Relaxed structures from a DFT study of BH3 adsorbed on Ru(0001) precovered with 2.5 acac per nm²

They can include metastable forms and reference structures, such as a clean host or a free molecule. Learned potentials proposed many of the starting structures, and made any amorphous part.

A slab (BC20H31O8Ru100), relaxed in rev-vdW-DF2 with the first 50 atoms held:
160
Lattice="13.5531 0 0 -6.7765 11.7373 0 0 0 25" pbc="T T F"
Ru 0 1.565 6
Ru 2.711 1.565 6
Ru 5.421 1.565 6
Ru 8.132 1.565 6
Ru 10.842 1.565 6
Ru -1.355 3.912 6
Ru 1.355 3.912 6
Ru 4.066 3.912 6
Ru 6.777 3.912 6
Ru 9.487 3.912 6
Ru -2.711 6.26 6
Ru 0 6.26 6
Ru 2.711 6.26 6
Ru 5.421 6.26 6
Ru 8.132 6.26 6
Ru -4.066 8.607 6
Ru -1.355 8.607 6
Ru 1.355 8.607 6
Ru 4.066 8.607 6
Ru 6.776 8.607 6
Ru -5.421 10.955 6
Ru -2.711 10.955 6
Ru 0 10.955 6
Ru 2.711 10.955 6
Ru 5.421 10.955 6
Ru 1.355 0.782 8.138
Ru 4.066 0.782 8.138
Ru 6.777 0.782 8.138
Ru 9.487 0.782 8.138
Ru 12.198 0.782 8.138
Ru 0 3.13 8.138
Ru 2.711 3.13 8.138
Ru 5.421 3.13 8.138
Ru 8.132 3.13 8.138
Ru 10.843 3.13 8.138
Ru -1.355 5.477 8.138
Ru 1.355 5.477 8.138
Ru 4.066 5.477 8.138
Ru 6.777 5.477 8.138
Ru 9.487 5.477 8.138
Ru -2.711 7.825 8.138
Ru 0 7.825 8.138
Ru 2.711 7.825 8.138
Ru 5.421 7.825 8.138
Ru 8.132 7.825 8.138
Ru -4.066 10.172 8.138
Ru -1.355 10.172 8.138
Ru 1.355 10.172 8.138
Ru 4.066 10.172 8.138
Ru 6.777 10.172 8.138
Ru 8.145 1.555 10.243
Ru -1.361 3.918 10.242
Ru 0.013 1.563 10.266
Ru 2.709 1.563 10.262
Ru 5.417 1.56 10.26
Ru 10.829 1.563 10.284
Ru 1.356 3.919 10.281
Ru 4.061 3.916 10.259
Ru 6.789 3.92 10.264
Ru 9.486 3.916 10.251
Ru -2.71 6.265 10.275
Ru 0.007 6.258 10.311
Ru 2.698 6.251 10.286
Ru 5.43 6.261 10.291
Ru 8.115 6.26 10.273
Ru -4.075 8.617 10.271
Ru -1.357 8.611 10.274
Ru 1.346 8.607 10.287
Ru 4.066 8.614 10.283
Ru 6.767 8.615 10.274
Ru 5.422 10.947 10.282
Ru -5.424 10.952 10.289
Ru -2.712 10.956 10.29
Ru -0.011 10.956 10.279
Ru 2.716 10.957 10.288
Ru 1.369 0.778 12.304
Ru 6.783 0.808 12.306
Ru 12.227 0.795 12.324
Ru 0.01 3.096 12.333
Ru 5.411 3.125 12.273
Ru 10.807 3.123 12.344
Ru 4.08 5.45 12.303
Ru 9.484 5.515 12.299
Ru -2.761 7.808 12.317
Ru 5.431 7.811 12.347
Ru 8.175 7.822 12.311
Ru -4.073 10.166 12.323
Ru 1.349 10.188 12.332
Ru 4.086 10.179 12.338
Ru 4.049 0.801 12.381
Ru 9.465 0.812 12.368
Ru 8.119 3.162 12.394
Ru 1.383 5.433 12.39
Ru 6.791 5.441 12.38
Ru -1.382 5.519 12.374
Ru -0.035 7.817 12.4
Ru 2.72 7.806 12.357
Ru -1.374 10.178 12.364
Ru 2.695 3.12 12.453
Ru 6.814 10.173 12.458
B -1.376 3.918 13.803
H 3.388 7.904 14.121
C 7.206 2.435 14.227
H -0.337 3.293 14.202
H 11.109 3.282 14.172
H -1.368 5.149 14.215
H 11.913 1.122 14.325
C 7.838 3.83 14.416
C 2.671 4.15 14.446
O 6.994 4.877 14.372
O 1.662 5.046 14.409
O 1.355 10.015 14.366
O 4.377 10.228 14.362
O 9.054 0.924 14.468
O 4.052 1.02 14.518
H 6.132 2.497 14.493
C 2.351 2.714 14.541
O 5.653 7.718 14.463
C 1.276 8.711 14.457
O -1.425 9.972 14.465
C 5.611 10.695 14.45
H 4.355 5.579 14.569
C 0.007 8.029 14.611
C 6.758 9.827 14.674
C 7.884 1.282 14.828
C -1.241 8.725 14.752
H 1.315 2.56 14.878
C 2.511 7.972 14.872
H -3.316 8.166 14.924
C 12.472 0.376 14.963
H 0.053 7.022 15.033
C 6.576 8.429 14.975
H -0.054 0.722 15.125
C 3.929 4.69 15.089
C 3.258 1.742 15.17
H 4.733 3.947 15.164
H 2.297 6.96 15.227
H -5.934 10.298 15.154
H 9.507 4.88 15.286
C 8.889 3.991 15.491
C -2.37 8.04 15.481
H 9.546 3.118 15.578
H 3.046 8.595 15.607
H 6.366 0.051 15.679
H 7.702 6.765 15.701
H -2.184 6.973 15.654
H 11.892 0.425 15.904
C 7.255 0.612 16.014
C 7.417 7.773 16.034
H 3.674 5.051 16.106
H 8.297 8.372 16.297
H 8.371 4.153 16.455
H -2.49 8.556 16.451
H 1.186 11.643 16.462
C 3.189 1.546 16.658
H 6.928 1.365 16.75
H 2.174 1.216 16.939
H 6.792 7.655 16.937
H 3.919 0.795 16.985
H 3.362 2.5 17.182

A slab (BC20H31O8Ru100), relaxed in rev-vdW-DF2 with the first 50 atoms held:
160
Lattice="13.5531 0 0 -6.7765 11.7373 0 0 0 25" pbc="T T F"
Ru 0 1.565 6
Ru 2.711 1.565 6
Ru 5.421 1.565 6
Ru 8.132 1.565 6
Ru 10.842 1.565 6
Ru -1.355 3.912 6
Ru 1.355 3.912 6
Ru 4.066 3.912 6
Ru 6.777 3.912 6
Ru 9.487 3.912 6
Ru -2.711 6.26 6
Ru 0 6.26 6
Ru 2.711 6.26 6
Ru 5.421 6.26 6
Ru 8.132 6.26 6
Ru -4.066 8.607 6
Ru -1.355 8.607 6
Ru 1.355 8.607 6
Ru 4.066 8.607 6
Ru 6.776 8.607 6
Ru -5.421 10.955 6
Ru -2.711 10.955 6
Ru 0 10.955 6
Ru 2.711 10.955 6
Ru 5.421 10.955 6
Ru 1.355 0.782 8.138
Ru 4.066 0.782 8.138
Ru 6.777 0.782 8.138
Ru 9.487 0.782 8.138
Ru 12.198 0.782 8.138
Ru 0 3.13 8.138
Ru 2.711 3.13 8.138
Ru 5.421 3.13 8.138
Ru 8.132 3.13 8.138
Ru 10.843 3.13 8.138
Ru -1.355 5.477 8.138
Ru 1.355 5.477 8.138
Ru 4.066 5.477 8.138
Ru 6.777 5.477 8.138
Ru 9.487 5.477 8.138
Ru -2.711 7.825 8.138
Ru 0 7.825 8.138
Ru 2.711 7.825 8.138
Ru 5.421 7.825 8.138
Ru 8.132 7.825 8.138
Ru -4.066 10.172 8.138
Ru -1.355 10.172 8.138
Ru 1.355 10.172 8.138
Ru 4.066 10.172 8.138
Ru 6.777 10.172 8.138
Ru 2.721 6.256 10.246
Ru 1.344 8.629 10.242
Ru 4.09 8.612 10.247
Ru 5.431 10.958 10.238
Ru 0.003 1.562 10.261
Ru 2.718 1.574 10.288
Ru 5.427 1.565 10.287
Ru 8.132 1.57 10.28
Ru 10.849 1.573 10.28
Ru -1.362 3.902 10.258
Ru 1.356 3.891 10.282
Ru 4.055 3.917 10.299
Ru 6.776 3.91 10.276
Ru 9.488 3.904 10.284
Ru -2.71 6.262 10.282
Ru -0.012 6.258 10.254
Ru 5.427 6.263 10.263
Ru 8.139 6.254 10.277
Ru -4.061 8.608 10.284
Ru -1.36 8.604 10.304
Ru 6.786 8.609 10.286
Ru -2.698 10.947 10.297
Ru 2.704 10.95 10.27
Ru -5.409 10.959 10.277
Ru -0.006 10.961 10.287
Ru 1.345 0.783 12.301
Ru 9.493 0.752 12.332
Ru 12.196 0.801 12.348
Ru 5.404 3.148 12.345
Ru -1.374 5.456 12.304
Ru 1.337 5.528 12.278
Ru 6.804 5.463 12.306
Ru 9.482 5.457 12.312
Ru 2.712 7.849 12.28
Ru 5.419 7.806 12.35
Ru 4.014 10.149 12.344
Ru -4.065 10.169 12.35
Ru 1.372 10.16 12.301
Ru 4.045 0.766 12.38
Ru 6.802 0.76 12.386
Ru 0.015 3.133 12.446
Ru 10.873 3.144 12.373
Ru 2.656 3.16 12.377
Ru 8.131 3.153 12.364
Ru 4.069 5.514 12.397
Ru -2.708 7.776 12.42
Ru 0.061 7.765 12.357
Ru 8.127 7.778 12.356
Ru -1.313 10.135 12.377
Ru 6.819 10.166 12.352
B 5.416 10.912 13.794
H 3.332 0.639 14.107
O 1.117 6.706 14.093
H 12.152 0.41 14.174
H 4.347 10.295 14.186
H 6.493 10.314 14.202
H 10.014 0.918 14.295
C 2.417 7.24 14.299
H 7.538 7.863 14.254
O 5.305 2.912 14.369
O 8.069 2.93 14.426
O 2.15 3.211 14.385
C -0.177 3.975 14.434
O 5.297 7.647 14.39
C -3.867 8.568 14.415
O -3.99 9.884 14.393
C 5.392 1.608 14.461
C 0.845 2.879 14.47
O 11.087 3.255 14.518
C 3.424 6.149 14.477
O -1.115 9.826 14.504
C 6.675 0.947 14.573
C 7.933 1.639 14.562
C 4.805 6.441 14.646
C -2.561 7.929 14.61
H 0.286 4.942 14.696
C 4.165 0.87 14.895
H 3.062 5.209 14.918
H 6.657 5.322 14.917
C 8.475 7.81 14.902
H 1.1 0.779 15.018
C 9.146 0.874 15.022
H -0.106 11.673 14.983
C -1.475 3.787 15.083
H 8.681 6.76 15.137
H -2.622 6.955 15.107
C -1.483 8.767 15.087
H 1.706 9.112 15.123
H 2.16 11.564 15.266
C 0.618 1.699 15.393
C 2.43 8.317 15.364
H 3.431 8.758 15.44
H -2.402 11.636 15.35
H 3.576 1.543 15.537
C 5.716 5.556 15.453
H -0.446 1.484 15.552
H 5.245 4.607 15.723
H 8.09 8.34 15.794
H 9.579 1.404 15.887
H -0.191 7.491 16.184
H 2.165 7.877 16.346
H 1.084 1.941 16.367
H 5.991 6.119 16.362
C -0.811 8.386 16.372
C -1.646 4.257 16.501
H -1.281 5.291 16.601
H -0.158 9.191 16.726
H 10.856 4.196 16.807
H -1.555 8.13 17.141
H -1.026 3.642 17.176

A slab (BC20H31O8Ru100), relaxed in rev-vdW-DF2 with the first 50 atoms held:
160
Lattice="13.5531 0 0 -6.7765 11.7373 0 0 0 25" pbc="T T F"
Ru 0 1.565 6
Ru 2.711 1.565 6
Ru 5.421 1.565 6
Ru 8.132 1.565 6
Ru 10.842 1.565 6
Ru -1.355 3.912 6
Ru 1.355 3.912 6
Ru 4.066 3.912 6
Ru 6.777 3.912 6
Ru 9.487 3.912 6
Ru -2.711 6.26 6
Ru 0 6.26 6
Ru 2.711 6.26 6
Ru 5.421 6.26 6
Ru 8.132 6.26 6
Ru -4.066 8.607 6
Ru -1.355 8.607 6
Ru 1.355 8.607 6
Ru 4.066 8.607 6
Ru 6.776 8.607 6
Ru -5.421 10.955 6
Ru -2.711 10.955 6
Ru 0 10.955 6
Ru 2.711 10.955 6
Ru 5.421 10.955 6
Ru 1.355 0.782 8.138
Ru 4.066 0.782 8.138
Ru 6.777 0.782 8.138
Ru 9.487 0.782 8.138
Ru 12.198 0.782 8.138
Ru 0 3.13 8.138
Ru 2.711 3.13 8.138
Ru 5.421 3.13 8.138
Ru 8.132 3.13 8.138
Ru 10.843 3.13 8.138
Ru -1.355 5.477 8.138
Ru 1.355 5.477 8.138
Ru 4.066 5.477 8.138
Ru 6.777 5.477 8.138
Ru 9.487 5.477 8.138
Ru -2.711 7.825 8.138
Ru 0 7.825 8.138
Ru 2.711 7.825 8.138
Ru 5.421 7.825 8.138
Ru 8.132 7.825 8.138
Ru -4.066 10.172 8.138
Ru -1.355 10.172 8.138
Ru 1.355 10.172 8.138
Ru 4.066 10.172 8.138
Ru 6.777 10.172 8.138
Ru 2.721 6.255 10.246
Ru 1.344 8.628 10.242
Ru 4.09 8.612 10.247
Ru 5.431 10.958 10.238
Ru 0.003 1.562 10.262
Ru 2.718 1.574 10.288
Ru 5.427 1.565 10.287
Ru 8.132 1.57 10.28
Ru 10.849 1.573 10.28
Ru -1.362 3.903 10.257
Ru 1.356 3.891 10.282
Ru 4.055 3.917 10.3
Ru 6.775 3.91 10.276
Ru 9.488 3.904 10.284
Ru -2.71 6.262 10.282
Ru -0.012 6.258 10.254
Ru 5.427 6.262 10.264
Ru 8.139 6.253 10.277
Ru -4.061 8.608 10.283
Ru -1.36 8.603 10.304
Ru 6.786 8.609 10.286
Ru -2.698 10.946 10.297
Ru 2.704 10.949 10.27
Ru -5.409 10.959 10.277
Ru -0.006 10.961 10.287
Ru 1.345 0.782 12.301
Ru 9.493 0.752 12.333
Ru 12.197 0.8 12.348
Ru 5.405 3.148 12.345
Ru -1.374 5.455 12.304
Ru 1.338 5.527 12.278
Ru 6.804 5.463 12.306
Ru 9.482 5.456 12.312
Ru 2.713 7.849 12.28
Ru 4.015 10.149 12.344
Ru 1.372 10.16 12.301
Ru 4.045 0.766 12.38
Ru 6.802 0.76 12.386
Ru 0.015 3.132 12.447
Ru 10.873 3.143 12.372
Ru 2.656 3.16 12.378
Ru 8.132 3.153 12.364
Ru 4.069 5.513 12.397
Ru -2.708 7.775 12.42
Ru 0.061 7.765 12.357
Ru 5.419 7.806 12.35
Ru 8.127 7.778 12.355
Ru -1.312 10.134 12.378
Ru -4.064 10.168 12.35
Ru 6.82 10.165 12.352
B 5.418 10.911 13.795
H 3.333 0.645 14.108
O 1.117 6.706 14.093
H 12.154 0.409 14.174
H 4.349 10.294 14.186
H 6.495 10.312 14.202
H 10.018 0.917 14.288
C 2.417 7.241 14.299
H 7.54 7.861 14.256
O 5.307 2.912 14.369
O 8.071 2.932 14.425
O 2.148 3.213 14.387
C -0.179 3.979 14.434
O 5.297 7.646 14.39
C -3.864 8.563 14.414
O -3.987 9.88 14.393
C 5.396 1.607 14.461
C 0.843 2.88 14.47
O 11.086 3.253 14.515
C 3.423 6.149 14.477
O -1.113 9.822 14.505
C 6.68 0.947 14.573
C 7.938 1.641 14.56
C 4.805 6.44 14.646
C -2.558 7.924 14.608
H 0.287 4.943 14.698
C 4.171 0.867 14.894
H 3.061 5.21 14.919
H 6.655 5.321 14.923
C 8.478 7.806 14.902
H 1.1 0.782 15.022
C 9.152 0.877 15.018
H -0.1 11.674 14.983
C -1.478 3.793 15.079
H 8.684 6.754 15.133
H -2.619 6.95 15.105
C -1.482 8.763 15.088
H 1.704 9.112 15.123
H -2.396 11.63 15.344
H 2.166 11.568 15.268
C 0.616 1.702 15.396
C 2.429 8.318 15.364
H 3.43 8.759 15.441
H 3.586 1.536 15.543
C 5.713 5.555 15.455
H -0.448 1.487 15.553
H 5.241 4.606 15.724
H 8.096 8.333 15.796
H 9.591 1.412 15.878
H -0.197 7.487 16.192
H 2.163 7.877 16.346
H 1.081 1.947 16.37
H 5.985 6.118 16.366
C -0.815 8.383 16.376
C -1.656 4.261 16.498
H -1.185 5.245 16.64
H -0.163 9.188 16.733
H 10.833 4.301 16.764
H -1.564 8.128 17.142
H -1.138 3.565 17.181

A slab (BC20H31O8Ru100), relaxed in rev-vdW-DF2 with the first 50 atoms held:
160
Lattice="13.5531 0 0 -6.7765 11.7373 0 0 0 25" pbc="T T F"
Ru 0 1.565 6
Ru 2.711 1.565 6
Ru 5.421 1.565 6
Ru 8.132 1.565 6
Ru 10.842 1.565 6
Ru -1.355 3.912 6
Ru 1.355 3.912 6
Ru 4.066 3.912 6
Ru 6.777 3.912 6
Ru 9.487 3.912 6
Ru -2.711 6.26 6
Ru 0 6.26 6
Ru 2.711 6.26 6
Ru 5.421 6.26 6
Ru 8.132 6.26 6
Ru -4.066 8.607 6
Ru -1.355 8.607 6
Ru 1.355 8.607 6
Ru 4.066 8.607 6
Ru 6.776 8.607 6
Ru -5.421 10.955 6
Ru -2.711 10.955 6
Ru 0 10.955 6
Ru 2.711 10.955 6
Ru 5.421 10.955 6
Ru 1.355 0.782 8.138
Ru 4.066 0.782 8.138
Ru 6.777 0.782 8.138
Ru 9.487 0.782 8.138
Ru 12.198 0.782 8.138
Ru 0 3.13 8.138
Ru 2.711 3.13 8.138
Ru 5.421 3.13 8.138
Ru 8.132 3.13 8.138
Ru 10.843 3.13 8.138
Ru -1.355 5.477 8.138
Ru 1.355 5.477 8.138
Ru 4.066 5.477 8.138
Ru 6.777 5.477 8.138
Ru 9.487 5.477 8.138
Ru -2.711 7.825 8.138
Ru 0 7.825 8.138
Ru 2.711 7.825 8.138
Ru 5.421 7.825 8.138
Ru 8.132 7.825 8.138
Ru -4.066 10.172 8.138
Ru -1.355 10.172 8.138
Ru 1.355 10.172 8.138
Ru 4.066 10.172 8.138
Ru 6.777 10.172 8.138
Ru 5.435 6.272 10.249
Ru 1.344 8.605 10.246
Ru 0.002 1.56 10.286
Ru 2.709 1.572 10.296
Ru 5.412 1.566 10.269
Ru 8.115 1.563 10.27
Ru 10.853 1.562 10.255
Ru -1.343 3.905 10.278
Ru 1.364 3.913 10.274
Ru 4.07 3.9 10.253
Ru 6.791 3.908 10.29
Ru 9.486 3.917 10.272
Ru -2.71 6.261 10.28
Ru -0.003 6.263 10.291
Ru 2.688 6.254 10.251
Ru 8.134 6.257 10.302
Ru -4.072 8.609 10.289
Ru -1.361 8.618 10.299
Ru 4.068 8.597 10.278
Ru 6.779 8.614 10.279
Ru 2.718 10.94 10.256
Ru -5.418 10.957 10.28
Ru -2.725 10.951 10.278
Ru 0.002 10.953 10.27
Ru 5.42 10.954 10.269
Ru 1.347 0.787 12.322
Ru 4.079 0.787 12.323
Ru 6.752 0.788 12.332
Ru 9.498 0.76 12.296
Ru 0.001 3.092 12.314
Ru 10.815 3.116 12.321
Ru 5.479 3.162 12.34
Ru 4.074 5.49 12.287
Ru -2.709 7.826 12.348
Ru 5.419 7.814 12.308
Ru -1.36 10.209 12.32
Ru 6.793 10.182 12.312
Ru 12.214 0.772 12.428
Ru 2.714 3.131 12.435
Ru 8.214 3.091 12.375
Ru -1.343 5.442 12.35
Ru 1.36 5.448 12.36
Ru 6.729 5.427 12.364
Ru 9.477 5.473 12.395
Ru -0.029 7.816 12.362
Ru 2.764 7.794 12.353
Ru 8.093 7.821 12.366
Ru -4.065 10.188 12.376
Ru 1.356 10.218 12.355
Ru 4.094 10.169 12.351
B 1.371 8.614 13.793
O 5.329 0.079 14.06
O 9.748 2.677 14.11
O 5.713 4.37 14.101
H -0.778 5.479 14.23
H 0.303 7.99 14.201
H 2.457 8.021 14.189
H 1.362 9.861 14.18
C 9.954 1.292 14.319
C 4.403 4.891 14.303
O 1.462 5.172 14.394
C -2.905 6.252 14.426
O -2.744 7.559 14.389
O -3.983 10.115 14.433
O 4.316 10.336 14.373
C 11.403 0.988 14.492
C 3.427 3.775 14.473
O 7.897 7.567 14.491
C 2.025 3.979 14.595
C 9.326 5.644 14.572
C 5.109 11.386 14.576
H 6.923 10.219 14.79
H 0.191 2.883 14.938
C -1.715 5.449 14.886
H 11.996 1.747 15.019
H 3.81 2.868 14.953
H 9.347 4.647 15.025
H 7.995 0.83 15.071
H -1.963 4.407 15.115
C 8.264 6.508 15.064
H 5.036 6.803 15.117
H 6.115 2.202 15.248
C 4.979 0.367 15.304
C 6.395 11.056 15.289
H 0.3 0.177 15.357
C 9.04 0.734 15.383
C 1.19 3.009 15.394
C 4.36 5.969 15.364
H 1.672 2.024 15.471
H 3.339 6.363 15.451
C -3.646 10.38 15.619
H 2.485 11.409 15.553
H -1.292 5.957 15.773
C 5.727 1.482 15.983
C -2.747 11.406 16.028
H 7.103 5.169 16.225
H 9.186 1.293 16.329
H 4.659 5.545 16.343
H 6.143 10.701 16.306
H 1.042 3.426 16.407
C 7.628 6.129 16.368
H -5.267 9.194 16.399
H 6.578 1.075 16.549
H 5.076 2.005 16.698
H 6.91 6.889 16.694
C -4.272 9.536 16.705
H -3.639 8.643 16.838
H 8.399 5.971 17.137
H -2.794 11.665 17.087
H -4.322 10.069 17.664
